Relaxed structures from a DFT study of an N vacancy near the interface of h-BN on monolayer MoS2

They can include metastable forms and reference structures, such as a clean host or a free molecule. Learned potentials proposed many of the starting structures, and made any amorphous part.

A periodic cell (B126Mo26N125S52, charge +1), relaxed in r2SCAN+rVV10:
329
Lattice="11.4384 0 0 0 19.8119 0 0 0 16.3476" pbc="T T T"
S 10.787 0.521 1.531
S 7.707 1.282 1.526
S 4.628 2.044 1.525
S 1.549 2.808 1.525
S 9.908 3.568 1.524
S 6.828 4.328 1.523
S 3.747 5.093 1.523
S 0.668 5.856 1.523
S 9.03 6.616 1.522
S 5.948 7.38 1.522
S 2.866 8.144 1.522
S 11.229 8.905 1.523
S 8.151 9.668 1.523
S 5.068 10.43 1.524
S 1.988 11.191 1.525
S 10.349 11.953 1.526
S 7.269 12.716 1.527
S 4.188 13.475 1.528
S 1.108 14.237 1.532
S 9.466 15.001 1.533
S 6.386 15.76 1.53
S 3.306 16.52 1.532
S 0.227 17.284 1.538
S 8.586 18.046 1.532
S 5.507 18.808 1.528
S 2.428 19.571 1.531
Mo 9.025 0.015 3.085
Mo 5.947 0.776 3.082
Mo 2.869 1.539 3.082
Mo 11.227 2.301 3.082
Mo 8.147 3.061 3.08
Mo 5.068 3.823 3.079
Mo 1.988 4.587 3.079
Mo 10.348 5.347 3.078
Mo 7.268 6.108 3.078
Mo 4.187 6.872 3.078
Mo 1.108 7.635 3.078
Mo 9.469 8.396 3.078
Mo 6.389 9.158 3.079
Mo 3.308 9.92 3.08
Mo 0.229 10.681 3.081
Mo 8.589 11.443 3.081
Mo 5.508 12.205 3.082
Mo 2.428 12.965 3.084
Mo 10.786 13.727 3.086
Mo 7.706 14.49 3.086
Mo 4.628 15.251 3.086
Mo 1.548 16.013 3.092
Mo 9.904 16.777 3.093
Mo 6.825 17.539 3.086
Mo 3.749 18.301 3.086
Mo 0.668 19.065 3.091
S 10.784 0.529 4.641
S 7.705 1.287 4.638
S 4.629 2.048 4.637
S 1.549 2.812 4.636
S 9.907 3.571 4.635
S 6.827 4.331 4.635
S 3.747 5.095 4.634
S 0.668 5.856 4.634
S 9.029 6.616 4.634
S 5.948 7.379 4.634
S 2.866 8.142 4.634
S 11.228 8.902 4.635
S 8.15 9.665 4.635
S 5.068 10.427 4.636
S 1.988 11.186 4.637
S 10.348 11.947 4.638
S 7.268 12.711 4.638
S 4.189 13.471 4.639
S 1.108 14.229 4.643
S 9.464 14.994 4.643
S 6.386 15.759 4.64
S 3.313 16.521 4.642
S 8.581 18.051 4.643
S 5.508 18.812 4.64
S 2.433 19.577 4.641
S 0.228 17.286 4.653
N 6.049 0.841 7.938
B 6.323 2.262 7.95
N 0.332 10.766 7.936
B 0.605 12.177 7.947
B 4.687 0.375 7.96
N 8.507 0.367 7.966
B 2.227 0.838 7.994
N 3.588 1.304 7.967
B 11.232 1.306 7.992
N 1.146 1.775 7.982
B 8.776 1.79 7.961
N 10.142 2.244 7.968
B 3.868 2.729 7.961
N 7.687 2.729 7.955
B 1.421 3.204 7.96
N 5.231 3.2 7.964
N 2.781 3.672 7.962
B 10.411 3.672 7.962
N 0.333 4.144 7.952
B 7.958 4.15 7.985
B 5.506 4.621 8.002
N 9.322 4.616 7.98
B 3.057 5.094 7.98
N 6.869 5.092 8.02
B 0.605 5.566 7.957
N 4.418 5.565 8.016
N 1.967 6.037 7.969
B 9.592 6.037 7.994
B 7.141 6.51 8.047
N 10.954 6.51 7.969
B 4.691 6.984 8.04
N 8.503 6.982 8.035
B 2.24 7.456 7.98
N 3.601 7.93 8.019
B 11.226 7.928 7.966
N 1.15 8.401 7.957
B 8.774 8.399 8.022
N 10.136 8.874 7.981
B 3.873 9.346 8.011
N 7.685 9.346 8.042
B 1.422 9.817 7.952
N 5.235 9.819 8.036
N 2.783 10.295 7.969
B 10.408 10.289 7.96
B 7.956 10.759 8.003
B 5.507 11.233 8.001
N 9.319 11.237 7.97
B 3.054 11.71 7.963
N 6.869 11.71 7.993
N 4.415 12.181 7.973
B 9.589 12.648 7.962
N 1.961 12.666 7.953
B 7.142 13.122 7.967
N 10.954 13.13 7.959
B 4.687 13.591 7.963
N 8.509 13.605 7.966
B 2.235 14.076 7.98
N 6.049 14.067 7.956
N 3.59 14.543 7.976
B 11.223 14.528 7.997
N 1.129 15.048 8.013
B 8.777 15.015 7.981
B 6.317 15.476 7.961
N 10.165 15.506 8.012
B 3.858 15.947 7.992
N 7.69 15.951 7.972
B 1.406 16.433 8.039
N 5.22 16.42 7.973
N 2.741 16.902 8.031
B 10.423 16.895 8.032
B 7.966 17.354 7.982
B 5.509 17.828 7.97
N 9.359 17.826 8.016
B 3.061 18.304 8.02
N 6.878 18.296 7.962
B 0.6 18.752 8.045
N 4.412 18.768 7.982
N 1.94 19.207 8.033
B 9.586 19.247 8.006
B 7.139 19.714 7.953
N 10.963 19.669 8.026
N 6.052 7.455 8.069
B 6.324 8.872 8.056
N 2.242 0.854 11.244
N 11.229 1.325 11.244
N 2.242 14.062 11.246
N 11.229 14.533 11.239
B 1.153 15.003 11.245
N 8.778 15.005 11.246
B 10.139 15.475 11.245
N 3.876 15.949 11.245
N 1.425 16.42 11.227
B 2.788 16.892 11.245
N 10.412 16.892 11.227
B 0.336 17.364 11.238
N 7.961 17.364 11.245
N 5.51 17.836 11.25
B 9.322 17.837 11.244
N 3.059 18.307 11.237
N 0.608 18.779 11.227
B 1.971 19.253 11.244
N 9.595 19.251 11.238
B 10.956 19.725 11.244
N 4.693 0.382 11.252
B 8.505 0.384 11.253
B 6.055 0.856 11.258
B 3.604 1.327 11.255
B 1.152 1.799 11.252
N 8.778 1.797 11.252
N 6.327 2.269 11.257
B 10.139 2.271 11.255
N 3.875 2.74 11.255
B 7.688 2.742 11.259
N 1.424 3.212 11.253
B 5.237 3.214 11.26
B 2.786 3.685 11.258
N 10.412 3.684 11.255
B 0.335 4.157 11.257
N 7.96 4.155 11.258
N 5.509 4.627 11.259
B 9.322 4.628 11.259
N 3.058 5.099 11.257
B 6.871 5.1 11.261
N 0.607 5.57 11.257
B 4.42 5.571 11.26
B 1.968 6.043 11.259
N 9.594 6.042 11.258
N 7.143 6.514 11.259
B 10.956 6.514 11.259
N 4.692 6.986 11.258
B 8.505 6.986 11.26
N 2.24 7.457 11.258
B 6.054 7.457 11.26
B 3.602 7.929 11.26
N 11.228 7.929 11.258
B 1.151 8.4 11.26
N 8.777 8.401 11.258
N 6.326 8.873 11.259
B 10.139 8.872 11.26
N 3.875 9.344 11.259
B 7.688 9.344 11.26
N 1.424 9.816 11.258
B 5.237 9.815 11.261
B 2.786 10.286 11.26
N 10.411 10.288 11.258
B 0.335 10.758 11.259
N 7.96 10.76 11.258
N 5.509 11.232 11.259
B 9.322 11.229 11.259
N 3.058 11.703 11.257
B 6.871 11.702 11.261
N 0.607 12.175 11.253
B 4.42 12.173 11.26
B 1.969 12.644 11.256
N 9.595 12.647 11.254
N 7.144 13.119 11.257
B 10.956 13.116 11.254
N 4.693 13.591 11.254
B 8.505 13.588 11.257
B 6.055 14.061 11.258
B 3.604 14.532 11.254
N 6.327 15.477 11.252
B 7.688 15.948 11.253
B 5.239 16.421 11.254
B 6.872 18.308 11.254
B 4.422 18.78 11.252
N 7.144 19.723 11.251
N 6.056 7.459 14.443
N 0.336 17.365 14.432
N 8.507 0.382 14.544
B 2.242 0.855 14.51
N 3.603 1.326 14.544
B 11.23 1.326 14.512
N 1.153 1.798 14.52
N 10.141 2.269 14.542
B 1.426 3.214 14.549
B 7.962 4.159 14.533
B 5.512 4.63 14.516
N 9.323 4.63 14.536
B 3.061 5.101 14.534
N 6.873 5.102 14.496
N 4.423 5.573 14.499
N 1.972 6.044 14.543
B 9.595 6.045 14.521
B 7.145 6.517 14.468
N 10.957 6.516 14.544
B 4.695 6.988 14.475
N 8.506 6.988 14.478
B 2.244 7.459 14.534
N 3.606 7.93 14.495
B 11.23 7.931 14.548
B 8.778 8.403 14.492
B 6.328 8.873 14.46
N 10.139 8.874 14.534
B 3.878 9.345 14.507
N 7.689 9.346 14.473
N 5.239 9.817 14.48
B 7.961 10.76 14.516
B 5.511 11.231 14.518
N 9.323 11.233 14.549
N 6.872 11.704 14.526
N 4.422 12.175 14.546
B 2.243 14.064 14.53
N 3.604 14.536 14.532
B 11.231 14.535 14.512
N 1.154 15.008 14.489
B 8.78 15.006 14.531
N 10.142 15.479 14.492
N 7.69 15.95 14.539
B 3.876 15.951 14.517
B 1.426 16.422 14.461
N 5.238 16.422 14.54
N 2.787 16.894 14.47
B 10.414 16.893 14.468
B 7.963 17.365 14.529
B 5.51 17.837 14.544
N 9.324 17.836 14.487
B 3.059 18.309 14.486
B 0.608 18.78 14.452
N 4.42 18.78 14.528
N 1.97 19.252 14.464
B 9.596 19.251 14.5
N 10.958 19.723 14.471
B 4.693 0.383 14.554
N 6.055 0.855 14.58
B 8.779 1.799 14.553
B 6.328 2.271 14.57
B 3.877 2.743 14.554
N 7.69 2.743 14.564
N 5.239 3.215 14.555
N 2.788 3.685 14.551
B 10.413 3.686 14.551
N 0.336 4.157 14.559
B 0.609 5.573 14.555
N 1.154 8.402 14.558
B 1.426 9.817 14.567
N 2.788 10.288 14.55
B 10.412 10.289 14.558
N 0.336 10.761 14.583
B 3.06 11.704 14.556
B 0.609 12.176 14.57
N 1.971 12.649 14.563
B 9.596 12.647 14.555
B 7.145 13.118 14.551
N 10.958 13.121 14.553
B 4.693 13.591 14.551
N 8.507 13.591 14.55
N 6.055 14.063 14.559
B 6.328 15.478 14.553
N 6.873 18.308 14.553
B 7.145 19.723 14.563

A periodic cell (B126Mo26N125S52, charge +1), relaxed in r2SCAN+rVV10:
329
Lattice="11.4384 0 0 0 19.8119 0 0 0 16.3476" pbc="T T T"
S 10.87 0.677 1.531
S 7.788 1.437 1.526
S 4.709 2.199 1.525
S 1.63 2.963 1.525
S 9.99 3.723 1.524
S 6.91 4.484 1.522
S 3.828 5.249 1.521
S 0.75 6.011 1.521
S 9.112 6.772 1.52
S 6.031 7.536 1.519
S 2.949 8.299 1.519
S 11.31 9.06 1.519
S 8.233 9.823 1.519
S 5.151 10.586 1.52
S 2.07 11.345 1.52
S 10.43 12.108 1.521
S 7.35 12.871 1.522
S 4.27 13.631 1.523
S 1.19 14.394 1.527
S 9.547 15.158 1.528
S 6.467 15.918 1.526
S 3.388 16.679 1.53
S 0.309 17.442 1.536
S 8.667 18.204 1.531
S 5.588 18.965 1.528
S 2.509 19.728 1.531
Mo 9.107 0.171 3.085
Mo 6.029 0.932 3.082
Mo 2.95 1.695 3.083
Mo 11.309 2.457 3.082
Mo 8.229 3.217 3.08
Mo 5.149 3.979 3.079
Mo 2.07 4.743 3.078
Mo 10.43 5.504 3.077
Mo 7.351 6.265 3.076
Mo 4.269 7.029 3.075
Mo 1.19 7.791 3.075
Mo 9.552 8.552 3.075
Mo 6.471 9.315 3.075
Mo 3.39 10.076 3.075
Mo 0.311 10.837 3.076
Mo 8.67 11.599 3.076
Mo 5.59 12.361 3.077
Mo 2.51 13.12 3.079
Mo 10.867 13.883 3.081
Mo 7.787 14.647 3.081
Mo 4.709 15.408 3.082
Mo 1.63 16.169 3.089
Mo 9.986 16.933 3.09
Mo 6.907 17.696 3.084
Mo 3.83 18.458 3.085
Mo 0.75 19.221 3.091
S 10.867 0.684 4.641
S 7.787 1.442 4.638
S 4.71 2.204 4.637
S 1.63 2.968 4.636
S 9.989 3.728 4.635
S 6.91 4.488 4.633
S 3.828 5.252 4.633
S 0.75 6.014 4.632
S 9.112 6.775 4.631
S 6.031 7.537 4.631
S 2.949 8.299 4.631
S 11.31 9.06 4.631
S 8.232 9.822 4.631
S 5.151 10.583 4.631
S 2.07 11.341 4.632
S 10.429 12.102 4.633
S 7.349 12.866 4.633
S 4.271 13.626 4.634
S 1.19 14.384 4.637
S 9.544 15.149 4.638
S 6.467 15.915 4.637
S 3.394 16.677 4.64
S 8.663 18.206 4.641
S 5.59 18.967 4.639
S 2.515 19.732 4.641
S 0.309 17.44 4.651
N 6.026 0.798 7.94
N 1.127 8.357 7.947
B 1.399 9.773 7.942
B 10.385 10.245 7.945
N 0.309 10.723 7.929
B 7.116 19.67 7.95
B 4.664 0.332 7.953
N 8.484 0.323 7.962
B 2.204 0.795 7.978
N 3.565 1.261 7.96
B 11.209 1.262 7.977
N 1.123 1.732 7.967
B 8.752 1.746 7.963
B 6.3 2.219 7.964
N 10.119 2.2 7.964
B 3.845 2.686 7.97
N 7.664 2.686 7.971
B 1.398 3.161 7.958
N 5.208 3.157 7.986
N 2.759 3.629 7.971
B 10.388 3.628 7.963
N 0.31 4.1 7.952
B 7.935 4.106 8.002
B 5.483 4.577 8.024
N 9.298 4.572 7.989
N 6.845 5.048 8.041
B 3.033 5.05 7.993
B 0.582 5.522 7.959
N 4.394 5.521 8.034
N 1.944 5.993 7.975
B 9.569 5.993 7.994
N 10.931 6.466 7.964
B 4.667 6.94 8.044
N 8.479 6.938 8.029
B 2.217 7.412 7.979
N 3.578 7.886 8.015
B 11.203 7.883 7.955
B 8.751 8.355 8.004
B 6.3 8.828 8.037
N 10.113 8.83 7.961
B 3.85 9.302 7.997
N 7.662 9.302 8.015
N 5.211 9.775 8.013
N 2.759 10.251 7.958
B 7.933 10.716 7.978
B 5.484 11.189 7.978
N 9.296 11.194 7.953
B 3.03 11.666 7.956
N 6.846 11.666 7.968
B 0.582 12.134 7.952
N 4.392 12.138 7.959
N 1.937 12.623 7.96
B 9.567 12.605 7.962
B 7.119 13.079 7.956
N 10.931 13.087 7.972
B 4.664 13.548 7.958
N 8.487 13.561 7.967
B 2.212 14.032 7.99
N 6.026 14.024 7.951
N 3.567 14.5 7.98
B 11.2 14.485 8.013
N 1.105 15.004 8.028
B 8.754 14.972 7.989
B 6.294 15.433 7.961
N 10.142 15.463 8.027
B 3.835 15.903 7.991
N 7.667 15.907 7.977
B 1.383 16.389 8.043
N 5.197 16.377 7.97
N 2.717 16.858 8.026
B 10.4 16.851 8.038
B 7.943 17.31 7.982
B 5.486 17.784 7.962
N 9.336 17.782 8.015
B 3.038 18.26 8.005
N 6.855 18.252 7.956
B 0.577 18.708 8.029
N 4.389 18.724 7.967
N 1.917 19.163 8.013
B 9.563 19.203 7.998
N 10.94 19.625 8.01
B 7.117 6.466 8.052
N 6.028 7.412 8.066
N 2.216 0.804 11.245
N 11.203 1.276 11.245
N 0.581 12.125 11.247
N 9.569 12.597 11.247
B 10.93 13.066 11.248
N 4.667 13.541 11.249
N 2.215 14.012 11.24
B 3.578 14.483 11.249
N 11.203 14.484 11.233
B 1.127 14.953 11.241
N 8.752 14.956 11.242
N 6.301 15.428 11.249
B 10.113 15.425 11.241
N 3.85 15.899 11.242
N 1.399 16.371 11.224
B 2.762 16.843 11.243
N 10.386 16.843 11.225
B 0.309 17.314 11.237
N 7.935 17.314 11.244
N 5.484 17.786 11.249
B 9.295 17.787 11.244
N 3.033 18.258 11.237
N 0.582 18.729 11.226
B 1.945 19.203 11.244
N 9.569 19.201 11.238
B 10.93 19.675 11.244
N 4.667 0.333 11.253
B 8.479 0.335 11.254
B 6.028 0.806 11.259
B 3.578 1.278 11.256
B 1.126 1.749 11.253
N 8.752 1.747 11.253
N 6.3 2.219 11.258
B 10.113 2.221 11.255
N 3.849 2.691 11.256
B 7.662 2.693 11.26
N 1.398 3.162 11.253
B 5.211 3.164 11.26
B 2.76 3.635 11.258
N 10.385 3.634 11.255
B 0.308 4.107 11.257
N 7.934 4.106 11.258
N 5.483 4.577 11.258
B 9.295 4.578 11.259
N 3.031 5.049 11.256
B 6.844 5.05 11.259
N 0.58 5.52 11.256
B 4.393 5.521 11.258
B 1.942 5.993 11.257
N 9.568 5.992 11.256
N 7.117 6.464 11.256
B 10.929 6.464 11.257
N 4.665 6.936 11.256
B 8.478 6.936 11.257
N 2.214 7.407 11.255
B 6.027 7.408 11.257
B 3.576 7.879 11.257
N 11.202 7.879 11.255
B 1.125 8.35 11.256
N 8.751 8.351 11.255
N 6.3 8.823 11.255
B 10.112 8.822 11.256
N 3.849 9.295 11.255
B 7.661 9.294 11.256
N 1.398 9.766 11.253
B 5.21 9.765 11.257
B 2.76 10.237 11.255
N 10.385 10.238 11.253
B 0.308 10.708 11.254
N 7.934 10.71 11.254
N 5.483 11.182 11.254
B 9.296 11.18 11.254
N 3.032 11.653 11.251
B 6.845 11.652 11.256
B 4.394 12.124 11.254
B 1.943 12.595 11.25
N 7.118 13.069 11.251
B 8.479 13.539 11.251
B 6.028 14.011 11.254
B 7.662 15.899 11.251
B 5.212 16.371 11.252
B 6.845 18.259 11.254
B 4.396 18.731 11.252
N 7.118 19.673 11.252
N 6.028 7.406 14.44
N 0.308 17.312 14.431
B 2.214 0.801 14.53
B 11.202 1.273 14.53
N 1.125 1.744 14.54
N 10.113 2.217 14.55
B 3.849 2.69 14.547
N 7.662 2.69 14.548
N 5.211 3.162 14.533
N 2.76 3.632 14.542
B 7.934 4.106 14.515
B 5.484 4.577 14.491
N 9.295 4.577 14.525
B 3.033 5.048 14.518
N 6.845 5.048 14.472
N 4.394 5.519 14.476
N 1.944 5.991 14.534
B 9.567 5.992 14.517
B 7.117 6.463 14.458
N 10.929 6.463 14.545
B 4.667 6.934 14.464
N 8.478 6.935 14.479
B 2.216 7.406 14.53
N 3.577 7.877 14.492
B 8.75 8.349 14.504
B 6.3 8.82 14.472
N 10.111 8.821 14.548
B 3.85 9.291 14.512
N 7.661 9.292 14.492
N 5.21 9.763 14.495
B 7.933 10.707 14.53
B 5.483 11.178 14.53
N 6.844 11.651 14.54
N 4.393 12.123 14.547
N 1.943 12.596 14.541
B 9.568 12.595 14.542
N 10.93 13.068 14.525
B 4.665 13.538 14.546
N 8.479 13.538 14.537
B 2.214 14.01 14.507
N 3.576 14.483 14.518
B 11.203 14.482 14.483
N 1.125 14.954 14.461
B 8.752 14.953 14.512
B 6.3 15.425 14.546
N 10.113 15.425 14.467
B 3.848 15.897 14.511
N 7.662 15.896 14.528
B 1.397 16.369 14.45
N 5.21 16.369 14.54
N 2.759 16.84 14.471
B 10.385 16.84 14.458
B 7.935 17.311 14.527
N 9.296 17.783 14.486
B 3.031 18.255 14.501
B 0.58 18.726 14.467
N 4.392 18.727 14.545
N 1.941 19.198 14.487
B 9.568 19.198 14.51
N 10.93 19.669 14.491
B 4.665 0.33 14.565
N 8.479 0.329 14.551
N 6.027 0.802 14.581
N 3.576 1.273 14.556
B 8.751 1.746 14.553
B 6.3 2.218 14.557
B 1.398 3.161 14.553
B 10.385 3.633 14.55
N 0.308 4.104 14.559
B 0.581 5.52 14.551
B 11.202 7.878 14.554
N 1.126 8.349 14.562
B 1.398 9.764 14.567
N 2.76 10.235 14.551
B 10.384 10.236 14.563
N 0.308 10.708 14.578
N 9.295 11.18 14.553
B 3.032 11.651 14.55
B 0.581 12.123 14.551
B 7.117 13.066 14.55
N 6.027 14.01 14.554
B 5.482 17.783 14.552
N 6.845 18.254 14.559
B 7.117 19.67 14.568

A periodic cell (B126Mo26N125S52, net moment 1 μB), relaxed in r2SCAN+rVV10:
329
Lattice="11.4384 0 0 0 19.8119 0 0 0 16.3476" pbc="T T T"
S 10.775 0.598 1.538
S 7.694 1.359 1.533
S 4.615 2.122 1.531
S 1.535 2.885 1.531
S 9.895 3.645 1.53
S 6.814 4.406 1.528
S 3.732 5.17 1.527
S 0.655 5.933 1.527
S 9.016 6.693 1.526
S 5.934 7.457 1.526
S 2.853 8.22 1.526
S 11.215 8.982 1.526
S 8.137 9.745 1.527
S 5.054 10.507 1.527
S 1.974 11.267 1.528
S 10.335 12.03 1.53
S 7.255 12.793 1.531
S 4.175 13.552 1.532
S 1.095 14.315 1.537
S 9.453 15.079 1.538
S 6.374 15.839 1.535
S 3.294 16.599 1.539
S 0.214 17.363 1.547
S 8.574 18.125 1.54
S 5.495 18.887 1.535
S 2.414 19.649 1.538
Mo 9.013 0.094 3.09
Mo 5.935 0.855 3.086
Mo 2.857 1.618 3.086
Mo 11.214 2.38 3.086
Mo 8.134 3.139 3.083
Mo 5.054 3.902 3.082
Mo 1.975 4.665 3.081
Mo 10.335 5.425 3.08
Mo 7.255 6.187 3.079
Mo 4.174 6.95 3.079
Mo 1.095 7.712 3.079
Mo 9.456 8.473 3.079
Mo 6.376 9.235 3.079
Mo 3.294 9.997 3.08
Mo 0.216 10.758 3.081
Mo 8.576 11.52 3.082
Mo 5.495 12.281 3.083
Mo 2.416 13.041 3.085
Mo 10.774 13.804 3.088
Mo 7.694 14.567 3.087
Mo 4.616 15.328 3.087
Mo 1.536 16.09 3.096
Mo 9.892 16.855 3.097
Mo 6.814 17.617 3.089
Mo 3.737 18.38 3.09
Mo 0.656 19.144 3.097
S 10.771 0.607 4.642
S 7.692 1.365 4.638
S 4.616 2.127 4.636
S 1.536 2.891 4.636
S 9.893 3.65 4.635
S 6.813 4.409 4.634
S 3.733 5.173 4.633
S 0.654 5.935 4.633
S 9.015 6.694 4.632
S 5.934 7.457 4.632
S 2.852 8.22 4.633
S 11.215 8.98 4.633
S 8.136 9.742 4.633
S 5.054 10.503 4.633
S 1.974 11.262 4.635
S 10.334 12.023 4.636
S 7.255 12.787 4.635
S 4.176 13.547 4.637
S 1.095 14.305 4.641
S 9.45 15.07 4.642
S 6.374 15.836 4.639
S 3.301 16.598 4.642
S 8.568 18.129 4.643
S 5.497 18.89 4.64
S 2.421 19.655 4.642
S 0.216 17.363 4.655
N 6.053 0.82 7.937
N 0.336 4.123 7.95
B 1.426 9.796 7.944
N 0.336 10.745 7.934
B 0.608 12.156 7.944
N 6.053 14.046 7.948
B 7.143 19.693 7.944
N 8.511 0.346 7.956
B 4.69 0.354 7.955
B 2.23 0.817 7.982
N 3.591 1.283 7.964
B 11.236 1.285 7.977
N 1.149 1.754 7.971
B 8.779 1.769 7.955
B 6.327 2.241 7.952
N 10.146 2.223 7.963
B 3.872 2.708 7.96
N 7.691 2.708 7.962
B 1.425 3.183 7.952
N 5.235 3.179 7.973
N 2.785 3.651 7.961
B 10.414 3.651 7.959
B 7.962 4.129 7.993
B 5.51 4.6 8.009
N 9.325 4.595 7.989
B 3.06 5.073 7.979
N 6.872 5.071 8.034
B 0.609 5.545 7.955
N 4.422 5.544 8.022
N 1.971 6.016 7.968
B 9.596 6.016 7.999
N 10.957 6.489 7.973
B 4.694 6.962 8.039
N 8.507 6.96 8.043
B 2.244 7.435 7.975
N 3.605 7.908 8.015
B 11.23 7.906 7.964
N 1.154 8.38 7.954
B 8.778 8.377 8.022
B 6.327 8.85 8.05
N 10.14 8.853 7.981
B 3.877 9.325 8
N 7.689 9.324 8.039
N 5.239 9.798 8.027
N 2.786 10.274 7.961
B 10.412 10.267 7.956
B 7.96 10.738 7.993
B 5.511 11.212 7.987
N 9.323 11.216 7.966
B 3.057 11.689 7.954
N 6.873 11.688 7.982
N 4.419 12.16 7.964
N 1.965 12.645 7.954
B 9.593 12.627 7.956
B 7.146 13.101 7.954
N 10.958 13.109 7.961
B 4.691 13.57 7.955
N 8.514 13.584 7.959
B 2.239 14.055 7.979
N 3.594 14.522 7.976
B 11.227 14.507 7.994
N 1.132 15.027 8.015
B 8.781 14.994 7.97
B 6.32 15.455 7.951
N 10.169 15.486 8.007
B 3.862 15.926 7.988
N 7.693 15.93 7.964
B 1.41 16.411 8.033
N 5.224 16.399 7.97
N 2.745 16.881 8.029
B 10.427 16.874 8.019
B 7.97 17.333 7.969
B 5.513 17.807 7.962
N 9.363 17.804 8.004
B 3.065 18.283 8.011
N 6.881 18.275 7.954
B 0.604 18.73 8.028
N 4.415 18.747 7.977
N 1.943 19.185 8.023
B 9.59 19.226 7.989
N 10.967 19.648 8.011
B 7.144 6.489 8.054
N 6.056 7.434 8.073
N 4.697 0.358 11.25
N 2.246 0.829 11.243
N 11.233 1.301 11.244
N 0.611 12.15 11.25
N 2.246 14.037 11.242
N 11.233 14.509 11.235
B 1.157 14.979 11.242
N 8.782 14.981 11.242
N 6.331 15.453 11.249
B 10.143 15.451 11.242
N 3.88 15.925 11.242
N 1.429 16.396 11.225
B 2.792 16.868 11.242
N 10.416 16.868 11.225
B 0.34 17.34 11.237
N 7.965 17.34 11.242
N 5.514 17.811 11.247
B 9.326 17.812 11.243
N 3.063 18.283 11.235
N 0.612 18.755 11.226
B 1.975 19.228 11.243
N 9.599 19.226 11.237
B 10.96 19.7 11.243
B 8.509 0.36 11.252
B 6.059 0.831 11.257
B 3.608 1.303 11.254
B 1.156 1.775 11.251
N 8.782 1.773 11.252
N 6.331 2.244 11.257
B 10.143 2.246 11.255
N 3.879 2.716 11.255
B 7.692 2.718 11.259
N 1.428 3.187 11.252
B 5.241 3.189 11.26
B 2.79 3.661 11.258
N 10.416 3.659 11.255
B 0.339 4.132 11.257
N 7.964 4.131 11.258
N 5.513 4.603 11.259
B 9.326 4.604 11.259
N 3.062 5.074 11.257
B 6.875 5.075 11.261
N 0.611 5.546 11.257
B 4.424 5.547 11.26
B 1.972 6.018 11.259
N 9.598 6.018 11.258
N 7.147 6.489 11.258
B 10.96 6.49 11.259
N 4.696 6.961 11.258
B 8.509 6.961 11.26
N 2.244 7.433 11.258
B 6.058 7.433 11.26
B 3.606 7.904 11.26
N 11.232 7.905 11.257
B 1.155 8.376 11.259
N 8.781 8.377 11.257
N 6.33 8.848 11.258
B 10.143 8.847 11.259
N 3.879 9.32 11.258
B 7.692 9.319 11.259
N 1.428 9.792 11.257
B 5.241 9.791 11.26
B 2.79 10.262 11.259
N 10.415 10.264 11.256
B 0.339 10.733 11.257
N 7.964 10.736 11.257
N 5.513 11.207 11.257
B 9.326 11.205 11.257
N 3.062 11.679 11.254
B 6.875 11.678 11.258
B 4.424 12.149 11.257
B 1.973 12.62 11.253
N 9.599 12.622 11.25
N 7.148 13.094 11.253
B 10.96 13.091 11.25
N 4.697 13.566 11.251
B 8.509 13.564 11.253
B 6.059 14.036 11.255
B 3.608 14.508 11.25
B 7.692 15.924 11.25
B 5.243 16.396 11.251
B 6.876 18.284 11.252
B 4.426 18.756 11.25
N 7.148 19.698 11.25
N 6.061 7.432 14.439
N 0.341 17.338 14.429
N 8.512 0.356 14.55
B 2.247 0.828 14.517
N 3.608 1.3 14.544
B 11.235 1.3 14.524
N 1.157 1.771 14.528
N 10.146 2.243 14.546
N 5.244 3.188 14.545
N 2.793 3.659 14.55
B 7.967 4.132 14.524
B 5.517 4.604 14.508
N 9.328 4.603 14.526
B 3.066 5.075 14.534
N 6.878 5.075 14.482
N 4.428 5.546 14.492
N 1.976 6.017 14.543
B 9.6 6.019 14.515
B 7.15 6.49 14.46
N 10.962 6.49 14.539
B 4.7 6.961 14.475
N 8.511 6.962 14.469
B 2.249 7.432 14.538
N 3.61 7.904 14.498
B 11.234 7.904 14.548
B 8.783 8.376 14.491
B 6.333 8.847 14.464
N 10.144 8.848 14.531
B 3.882 9.318 14.515
N 7.694 9.319 14.474
N 5.243 9.79 14.488
B 7.966 10.733 14.52
B 5.515 11.205 14.527
N 9.328 11.206 14.546
N 6.877 11.677 14.531
N 4.426 12.149 14.547
N 10.963 13.094 14.54
N 8.512 13.565 14.547
B 2.247 14.037 14.519
N 3.609 14.509 14.521
B 11.235 14.508 14.501
N 1.158 14.981 14.473
B 8.785 14.98 14.53
N 10.146 15.452 14.484
B 3.881 15.924 14.509
N 7.695 15.923 14.538
B 1.43 16.395 14.453
N 5.242 16.395 14.534
N 2.792 16.867 14.461
B 10.418 16.866 14.468
B 7.967 17.338 14.534
B 5.515 17.81 14.544
N 9.329 17.809 14.491
B 3.063 18.282 14.485
B 0.613 18.753 14.458
N 4.425 18.753 14.526
N 1.974 19.225 14.466
B 9.601 19.224 14.51
N 10.962 19.696 14.48
B 4.698 0.357 14.555
N 6.06 0.828 14.577
B 8.784 1.772 14.557
B 6.333 2.245 14.565
B 3.882 2.716 14.553
N 7.695 2.716 14.555
B 1.431 3.187 14.555
B 10.417 3.66 14.553
N 0.341 4.131 14.56
B 0.614 5.546 14.556
N 1.159 8.376 14.559
B 1.431 9.79 14.57
N 2.793 10.262 14.554
B 10.417 10.262 14.557
N 0.341 10.735 14.578
B 3.065 11.677 14.557
B 0.614 12.15 14.563
N 1.976 12.622 14.552
B 9.601 12.621 14.551
B 7.15 13.092 14.555
B 4.698 13.565 14.551
N 6.06 14.037 14.557
B 6.333 15.451 14.553
N 6.877 18.281 14.555
B 7.15 19.697 14.567
